Relaxed structures from a DFT study of the reaction H* + H* → H2(g) (recombinative desorption) at neighbouring atoms of two dimers in one row (Si-H and Si-H) on H-covered Si(001)-2×1, strained by −1.5% in its plane

They can include metastable forms and reference structures, such as a clean host or a free molecule. Learned potentials proposed many of the starting structures, and made any amorphous part.

A slab (H48Si112), relaxed in r2SCAN+rVV10 with the first 64 atoms held:
160
Lattice="15.1441 0 0 0 15.1441 0 0 0 25" pbc="T T F"
H 1.893 0.771 6
H 5.679 0.771 6
H 9.465 0.771 6
H 13.251 0.771 6
H 1.893 3.015 6
H 5.679 3.015 6
H 9.465 3.015 6
H 13.251 3.015 6
H 1.893 4.557 6
H 5.679 4.557 6
H 9.465 4.557 6
H 13.251 4.557 6
H 1.893 6.801 6
H 5.679 6.801 6
H 9.465 6.801 6
H 13.251 6.801 6
H 1.893 8.343 6
H 5.679 8.343 6
H 9.465 8.343 6
H 13.251 8.343 6
H 1.893 10.587 6
H 5.679 10.587 6
H 9.465 10.587 6
H 13.251 10.587 6
H 1.893 12.129 6
H 5.679 12.129 6
H 9.465 12.129 6
H 13.251 12.129 6
H 1.893 14.373 6
H 5.679 14.373 6
H 9.465 14.373 6
H 13.251 14.373 6
Si 1.893 1.893 6.98
Si 5.679 1.893 6.98
Si 9.465 1.893 6.98
Si 13.251 1.893 6.98
Si 1.893 5.679 6.98
Si 5.679 5.679 6.98
Si 9.465 5.679 6.98
Si 13.251 5.679 6.98
Si 1.893 9.465 6.98
Si 5.679 9.465 6.98
Si 9.465 9.465 6.98
Si 13.251 9.465 6.98
Si 1.893 13.251 6.98
Si 5.679 13.251 6.98
Si 9.465 13.251 6.98
Si 13.251 13.251 6.98
Si 0 1.893 8.354
Si 3.786 1.893 8.354
Si 7.572 1.893 8.354
Si 11.358 1.893 8.354
Si 0 5.679 8.354
Si 3.786 5.679 8.354
Si 7.572 5.679 8.354
Si 11.358 5.679 8.354
Si 0 9.465 8.354
Si 3.786 9.465 8.354
Si 7.572 9.465 8.354
Si 11.358 9.465 8.354
Si 0 13.251 8.354
Si 3.786 13.251 8.354
Si 7.572 13.251 8.354
Si 11.358 13.251 8.354
Si 3.819 0 9.726
Si 7.54 0 9.726
Si 11.391 0 9.726
Si 15.112 0 9.726
Si 3.818 3.786 9.726
Si 7.54 3.786 9.726
Si 11.39 3.786 9.726
Si 15.112 3.786 9.726
Si 3.818 7.572 9.726
Si 7.54 7.572 9.726
Si 11.391 7.572 9.726
Si 15.112 7.572 9.726
Si 3.818 11.358 9.726
Si 7.54 11.358 9.726
Si 11.391 11.358 9.726
Si 15.112 11.358 9.726
Si 1.893 0 11.02
Si 9.465 0 11.02
Si 1.893 3.786 11.02
Si 9.465 3.786 11.02
Si 1.893 7.572 11.02
Si 9.465 7.572 11.02
Si 1.893 11.358 11.02
Si 9.465 11.358 11.02
Si 5.679 0 11.178
Si 13.251 0 11.177
Si 5.679 3.786 11.177
Si 13.251 3.786 11.177
Si 5.679 7.572 11.178
Si 13.251 7.572 11.177
Si 5.679 11.358 11.177
Si 13.251 11.358 11.177
Si 1.893 1.893 12.354
Si 9.465 1.893 12.355
Si 1.893 5.679 12.354
Si 9.465 5.679 12.354
Si 1.893 9.465 12.354
Si 9.465 9.465 12.354
Si 1.893 13.251 12.355
Si 9.465 13.251 12.354
Si 5.679 1.893 12.59
Si 13.251 1.893 12.59
Si 5.679 5.679 12.59
Si 13.251 5.679 12.59
Si 5.679 9.465 12.59
Si 13.251 9.465 12.59
Si 5.679 13.251 12.59
Si 13.251 13.251 12.59
Si 0.099 1.893 13.853
Si 3.687 1.893 13.853
Si 7.671 1.893 13.853
Si 11.259 1.893 13.853
Si 0.099 5.679 13.853
Si 3.686 5.679 13.853
Si 7.671 5.679 13.853
Si 11.259 5.679 13.853
Si 0.099 9.465 13.853
Si 3.686 9.465 13.853
Si 7.671 9.465 13.853
Si 11.258 9.465 13.853
Si 0.099 13.251 13.853
Si 3.687 13.251 13.853
Si 7.671 13.251 13.853
Si 11.259 13.251 13.853
Si 0.692 0 15.095
Si 3.094 0 15.095
Si 8.264 0 15.095
Si 10.666 0 15.095
Si 0.692 3.786 15.095
Si 3.093 3.786 15.095
Si 8.264 3.786 15.095
Si 10.666 3.786 15.095
Si 0.692 7.572 15.095
Si 3.094 7.572 15.095
Si 8.264 7.572 15.095
Si 10.666 7.572 15.095
Si 0.692 11.358 15.095
Si 3.094 11.358 15.095
Si 8.264 11.358 15.095
Si 10.666 11.358 15.095
H 0.135 0 16.48
H 3.651 0.001 16.48
H 7.707 -0.001 16.48
H 11.223 0.001 16.48
H 0.134 3.786 16.479
H 3.651 3.786 16.48
H 7.708 3.786 16.48
H 11.224 3.786 16.48
H 0.135 7.572 16.479
H 3.651 7.573 16.479
H 7.707 7.572 16.48
H 11.223 7.573 16.48
H 0.135 11.357 16.48
H 3.651 11.358 16.479
H 7.707 11.357 16.48
H 11.223 11.358 16.48

A slab (H46Si112), relaxed in r2SCAN+rVV10 with the first 64 atoms held:
158
Lattice="15.1441 0 0 0 15.1441 0 0 0 25" pbc="T T F"
H 1.893 0.771 6
H 5.679 0.771 6
H 9.465 0.771 6
H 13.251 0.771 6
H 1.893 3.015 6
H 5.679 3.015 6
H 9.465 3.015 6
H 13.251 3.015 6
H 1.893 4.557 6
H 5.679 4.557 6
H 9.465 4.557 6
H 13.251 4.557 6
H 1.893 6.801 6
H 5.679 6.801 6
H 9.465 6.801 6
H 13.251 6.801 6
H 1.893 8.343 6
H 5.679 8.343 6
H 9.465 8.343 6
H 13.251 8.343 6
H 1.893 10.587 6
H 5.679 10.587 6
H 9.465 10.587 6
H 13.251 10.587 6
H 1.893 12.129 6
H 5.679 12.129 6
H 9.465 12.129 6
H 13.251 12.129 6
H 1.893 14.373 6
H 5.679 14.373 6
H 9.465 14.373 6
H 13.251 14.373 6
Si 1.893 1.893 6.98
Si 5.679 1.893 6.98
Si 9.465 1.893 6.98
Si 13.251 1.893 6.98
Si 1.893 5.679 6.98
Si 5.679 5.679 6.98
Si 9.465 5.679 6.98
Si 13.251 5.679 6.98
Si 1.893 9.465 6.98
Si 5.679 9.465 6.98
Si 9.465 9.465 6.98
Si 13.251 9.465 6.98
Si 1.893 13.251 6.98
Si 5.679 13.251 6.98
Si 9.465 13.251 6.98
Si 13.251 13.251 6.98
Si 0 1.893 8.354
Si 3.786 1.893 8.354
Si 7.572 1.893 8.354
Si 11.358 1.893 8.354
Si 0 5.679 8.354
Si 3.786 5.679 8.354
Si 7.572 5.679 8.354
Si 11.358 5.679 8.354
Si 0 9.465 8.354
Si 3.786 9.465 8.354
Si 7.572 9.465 8.354
Si 11.358 9.465 8.354
Si 0 13.251 8.354
Si 3.786 13.251 8.354
Si 7.572 13.251 8.354
Si 11.358 13.251 8.354
Si 3.818 0 9.725
Si 7.541 0 9.725
Si 11.394 0 9.723
Si 15.113 0 9.725
Si 3.818 3.786 9.725
Si 7.54 3.786 9.725
Si 11.394 3.786 9.723
Si 15.113 3.786 9.725
Si 3.817 7.572 9.725
Si 7.541 7.573 9.727
Si 11.387 7.573 9.729
Si 15.111 7.572 9.725
Si 3.817 11.358 9.725
Si 7.54 11.357 9.727
Si 11.386 11.357 9.73
Si 15.111 11.358 9.725
Si 1.894 0 11.02
Si 9.468 0.002 11.015
Si 1.894 3.786 11.02
Si 9.468 3.784 11.015
Si 1.892 7.572 11.02
Si 9.462 7.576 11.03
Si 1.892 11.358 11.02
Si 9.46 11.355 11.031
Si 5.679 0.002 11.175
Si 13.254 0.001 11.175
Si 5.679 3.784 11.175
Si 13.254 3.785 11.175
Si 5.678 7.571 11.176
Si 13.251 7.571 11.177
Si 5.678 11.359 11.176
Si 13.251 11.359 11.177
Si 1.894 1.893 12.354
Si 9.468 1.893 12.351
Si 1.893 5.679 12.354
Si 9.47 5.677 12.352
Si 1.89 9.465 12.354
Si 9.466 9.465 12.381
Si 1.893 13.251 12.354
Si 9.469 13.254 12.353
Si 5.679 1.893 12.589
Si 13.252 1.893 12.589
Si 5.674 5.677 12.585
Si 13.254 5.677 12.587
Si 5.668 9.465 12.587
Si 13.255 9.465 12.589
Si 5.674 13.253 12.586
Si 13.254 13.254 12.588
Si 7.673 1.892 13.848
Si 7.665 5.665 13.843
Si 11.264 5.674 13.85
Si 7.665 13.263 13.844
Si 0.1 1.893 13.853
Si 3.687 1.893 13.853
Si 11.26 1.893 13.851
Si 0.1 5.678 13.853
Si 3.685 5.679 13.854
Si 0.1 9.465 13.854
Si 3.681 9.465 13.854
Si 7.642 9.468 13.873
Si 11.273 9.466 13.864
Si 0.1 13.252 13.853
Si 3.686 13.251 13.854
Si 11.263 13.255 13.85
Si 8.286 7.561 15.037
Si 8.283 11.37 15.046
Si 0.693 0 15.095
Si 3.094 0.001 15.095
Si 8.265 0.004 15.094
Si 10.667 0.001 15.094
Si 0.693 3.785 15.095
Si 3.094 3.785 15.096
Si 8.266 3.781 15.093
Si 10.667 3.785 15.094
Si 0.691 7.571 15.095
Si 3.093 7.571 15.096
Si 10.678 7.567 15.093
Si 0.691 11.359 15.095
Si 3.093 11.359 15.096
Si 10.676 11.364 15.094
H 0.135 0 16.48
H 3.652 0 16.48
H 7.706 0.003 16.477
H 11.224 0.002 16.479
H 0.135 3.785 16.48
H 3.652 3.786 16.48
H 7.706 3.782 16.477
H 11.223 3.785 16.479
H 0.134 7.571 16.48
H 3.65 7.573 16.481
H 11.222 7.557 16.482
H 0.134 11.359 16.48
H 3.651 11.358 16.481
H 11.222 11.374 16.482

A slab (H46Si112), relaxed in r2SCAN+rVV10 with the first 64 atoms held:
158
Lattice="15.1441 0 0 0 15.1441 0 0 0 25" pbc="T T F"
H 1.893 0.771 6
H 5.679 0.771 6
H 9.465 0.771 6
H 13.251 0.771 6
H 1.893 3.015 6
H 5.679 3.015 6
H 9.465 3.015 6
H 13.251 3.015 6
H 1.893 4.557 6
H 5.679 4.557 6
H 9.465 4.557 6
H 13.251 4.557 6
H 1.893 6.801 6
H 5.679 6.801 6
H 9.465 6.801 6
H 13.251 6.801 6
H 1.893 8.343 6
H 5.679 8.343 6
H 9.465 8.343 6
H 13.251 8.343 6
H 1.893 10.587 6
H 5.679 10.587 6
H 9.465 10.587 6
H 13.251 10.587 6
H 1.893 12.129 6
H 5.679 12.129 6
H 9.465 12.129 6
H 13.251 12.129 6
H 1.893 14.373 6
H 5.679 14.373 6
H 9.465 14.373 6
H 13.251 14.373 6
Si 1.893 1.893 6.98
Si 5.679 1.893 6.98
Si 9.465 1.893 6.98
Si 13.251 1.893 6.98
Si 1.893 5.679 6.98
Si 5.679 5.679 6.98
Si 9.465 5.679 6.98
Si 13.251 5.679 6.98
Si 1.893 9.465 6.98
Si 5.679 9.465 6.98
Si 9.465 9.465 6.98
Si 13.251 9.465 6.98
Si 1.893 13.251 6.98
Si 5.679 13.251 6.98
Si 9.465 13.251 6.98
Si 13.251 13.251 6.98
Si 0 1.893 8.354
Si 3.786 1.893 8.354
Si 7.572 1.893 8.354
Si 11.358 1.893 8.354
Si 0 5.679 8.354
Si 3.786 5.679 8.354
Si 7.572 5.679 8.354
Si 11.358 5.679 8.354
Si 0 9.465 8.354
Si 3.786 9.465 8.354
Si 7.572 9.465 8.354
Si 11.358 9.465 8.354
Si 0 13.251 8.354
Si 3.786 13.251 8.354
Si 7.572 13.251 8.354
Si 11.358 13.251 8.354
Si 3.823 0 9.729
Si 7.54 0 9.726
Si 11.394 0.002 9.723
Si 15.112 0 9.726
Si 3.813 3.785 9.719
Si 7.539 3.786 9.721
Si 11.401 3.785 9.718
Si 15.116 3.785 9.722
Si 3.822 7.576 9.726
Si 7.545 7.574 9.727
Si 11.397 7.575 9.723
Si 15.115 7.573 9.725
Si 11.368 11.348 9.746
Si 3.81 11.36 9.723
Si 7.533 11.354 9.733
Si 15.105 11.36 9.725
Si 1.895 0 11.019
Si 1.894 3.786 11.02
Si 9.473 3.758 11
Si 1.896 7.576 11.02
Si 9.473 7.575 11.02
Si 1.886 11.364 11.018
Si 9.469 15.129 11.012
Si 9.437 11.332 11.064
Si 5.673 3.779 11.162
Si 13.259 3.782 11.172
Si 5.686 7.592 11.178
Si 13.256 7.581 11.178
Si 5.666 11.378 11.175
Si 13.246 11.367 11.177
Si 5.684 15.142 11.185
Si 13.252 15.141 11.178
Si 9.468 1.879 12.349
Si 9.499 5.663 12.315
Si 1.895 1.893 12.353
Si 1.898 5.681 12.351
Si 9.462 9.414 12.437
Si 1.89 9.471 12.352
Si 9.452 13.249 12.361
Si 1.893 13.254 12.357
Si 5.681 1.899 12.589
Si 13.254 1.892 12.588
Si 5.654 5.68 12.554
Si 13.273 5.678 12.574
Si 5.668 9.491 12.59
Si 13.258 9.478 12.591
Si 5.702 13.257 12.609
Si 13.237 13.253 12.599
Si 7.675 1.91 13.85
Si 11.261 1.886 13.849
Si 7.656 5.661 13.777
Si 11.285 5.673 13.828
Si 0.102 1.894 13.852
Si 3.689 1.893 13.851
Si 0.109 5.681 13.852
Si 3.687 5.682 13.854
Si 0.102 9.473 13.855
Si 3.679 9.48 13.853
Si 11.294 9.523 13.889
Si 7.592 9.682 13.95
Si 7.692 13.215 13.879
Si 11.241 13.238 13.858
Si 0.094 13.255 13.851
Si 3.693 13.254 13.85
Si 8.385 7.665 14.648
Si 0.694 0.001 15.094
Si 3.096 0 15.094
Si 8.251 0.005 15.084
Si 0.696 3.787 15.093
Si 3.097 3.786 15.093
Si 8.287 3.815 15.082
Si 10.685 3.793 15.083
Si 0.698 7.577 15.092
Si 3.1 7.58 15.091
Si 10.725 7.586 15.051
Si 0.69 11.366 15.098
Si 3.092 11.369 15.101
Si 10.585 11.382 15.13
Si 10.654 15.142 15.092
Si 8.164 11.446 15.372
H 0.137 0.005 16.479
H 3.652 0.005 16.479
H 7.705 0.023 16.474
H 11.215 0.007 16.475
H 0.139 3.791 16.478
H 3.655 3.79 16.478
H 11.233 3.805 16.47
H 7.713 3.851 16.459
H 11.073 7.523 16.5
H 0.144 7.572 16.478
H 3.657 7.578 16.475
H 0.129 11.361 16.481
H 3.651 11.362 16.484
H 11.257 11.389 16.464

A slab (H46Si112), relaxed in r2SCAN+rVV10 with the first 64 atoms held:
158
Lattice="15.1441 0 0 0 15.1441 0 0 0 25" pbc="T T F"
H 1.893 0.771 6
H 5.679 0.771 6
H 9.465 0.771 6
H 13.251 0.771 6
H 1.893 3.015 6
H 5.679 3.015 6
H 9.465 3.015 6
H 13.251 3.015 6
H 1.893 4.557 6
H 5.679 4.557 6
H 9.465 4.557 6
H 13.251 4.557 6
H 1.893 6.801 6
H 5.679 6.801 6
H 9.465 6.801 6
H 13.251 6.801 6
H 1.893 8.343 6
H 5.679 8.343 6
H 9.465 8.343 6
H 13.251 8.343 6
H 1.893 10.587 6
H 5.679 10.587 6
H 9.465 10.587 6
H 13.251 10.587 6
H 1.893 12.129 6
H 5.679 12.129 6
H 9.465 12.129 6
H 13.251 12.129 6
H 1.893 14.373 6
H 5.679 14.373 6
H 9.465 14.373 6
H 13.251 14.373 6
Si 1.893 1.893 6.98
Si 5.679 1.893 6.98
Si 9.465 1.893 6.98
Si 13.251 1.893 6.98
Si 1.893 5.679 6.98
Si 5.679 5.679 6.98
Si 9.465 5.679 6.98
Si 13.251 5.679 6.98
Si 1.893 9.465 6.98
Si 5.679 9.465 6.98
Si 9.465 9.465 6.98
Si 13.251 9.465 6.98
Si 1.893 13.251 6.98
Si 5.679 13.251 6.98
Si 9.465 13.251 6.98
Si 13.251 13.251 6.98
Si 0 1.893 8.354
Si 3.786 1.893 8.354
Si 7.572 1.893 8.354
Si 11.358 1.893 8.354
Si 0 5.679 8.354
Si 3.786 5.679 8.354
Si 7.572 5.679 8.354
Si 11.358 5.679 8.354
Si 0 9.465 8.354
Si 3.786 9.465 8.354
Si 7.572 9.465 8.354
Si 11.358 9.465 8.354
Si 0 13.251 8.354
Si 3.786 13.251 8.354
Si 7.572 13.251 8.354
Si 11.358 13.251 8.354
Si 3.814 0.001 9.719
Si 7.539 0.001 9.721
Si 11.402 0.001 9.718
Si 15.116 0.001 9.722
Si 3.823 3.786 9.729
Si 7.54 3.786 9.726
Si 11.394 3.784 9.723
Si 15.112 3.786 9.726
Si 3.81 7.57 9.723
Si 7.533 7.576 9.733
Si 11.368 7.583 9.746
Si 15.105 7.57 9.725
Si 3.822 11.354 9.726
Si 7.545 11.356 9.727
Si 11.398 11.355 9.723
Si 15.115 11.357 9.724
Si 1.894 0 11.02
Si 9.473 0.03 11
Si 1.894 3.786 11.019
Si 9.468 3.802 11.012
Si 1.886 7.566 11.018
Si 1.896 11.354 11.02
Si 9.474 11.356 11.019
Si 9.436 7.599 11.064
Si 5.673 0.007 11.162
Si 13.259 0.004 11.172
Si 5.684 3.788 11.184
Si 13.251 3.789 11.178
Si 5.666 7.552 11.175
Si 13.246 7.563 11.177
Si 5.686 11.338 11.178
Si 13.256 11.349 11.178
Si 9.468 1.908 12.349
Si 9.5 13.269 12.313
Si 1.895 1.893 12.353
Si 1.893 5.676 12.358
Si 9.452 5.682 12.361
Si 1.89 9.459 12.352
Si 9.463 9.518 12.439
Si 1.898 13.249 12.351
Si 5.681 1.887 12.589
Si 13.254 1.894 12.588
Si 5.701 5.673 12.608
Si 13.237 5.676 12.6
Si 5.668 9.439 12.59
Si 13.258 9.452 12.591
Si 5.654 13.25 12.554
Si 13.273 13.251 12.574
Si 7.675 1.874 13.85
Si 11.261 1.9 13.849
Si 7.657 13.267 13.775
Si 11.285 13.258 13.828
Si 0.101 1.892 13.852
Si 3.689 1.893 13.851
Si 0.094 5.675 13.852
Si 3.693 5.676 13.851
Si 7.691 5.712 13.878
Si 11.241 5.692 13.859
Si 11.295 9.407 13.889
Si 0.103 9.457 13.855
Si 3.679 9.451 13.853
Si 0.109 13.249 13.852
Si 3.688 13.248 13.854
Si 7.592 9.246 13.951
Si 8.388 11.262 14.644
Si 0.696 -0.001 15.093
Si 3.097 0 15.094
Si 0.694 3.785 15.095
Si 3.096 3.786 15.094
Si 8.25 3.779 15.085
Si 10.654 3.788 15.092
Si 10.587 7.549 15.13
Si 0.691 7.564 15.098
Si 3.092 7.561 15.101
Si 10.727 11.345 15.051
Si 0.698 11.353 15.092
Si 3.101 11.35 15.091
Si 8.287 15.113 15.082
Si 10.685 15.138 15.083
Si 8.165 7.481 15.37
H 0.136 3.78 16.479
H 3.652 3.782 16.479
H 7.704 3.762 16.475
H 11.215 3.78 16.475
H 11.257 7.543 16.465
H 0.129 7.568 16.481
H 3.651 7.569 16.484
H 0.144 11.358 16.478
H 3.657 11.353 16.476
H 11.073 11.408 16.5
H 0.138 15.139 16.478
H 3.655 15.141 16.478
H 7.714 15.076 16.458
H 11.234 15.125 16.47
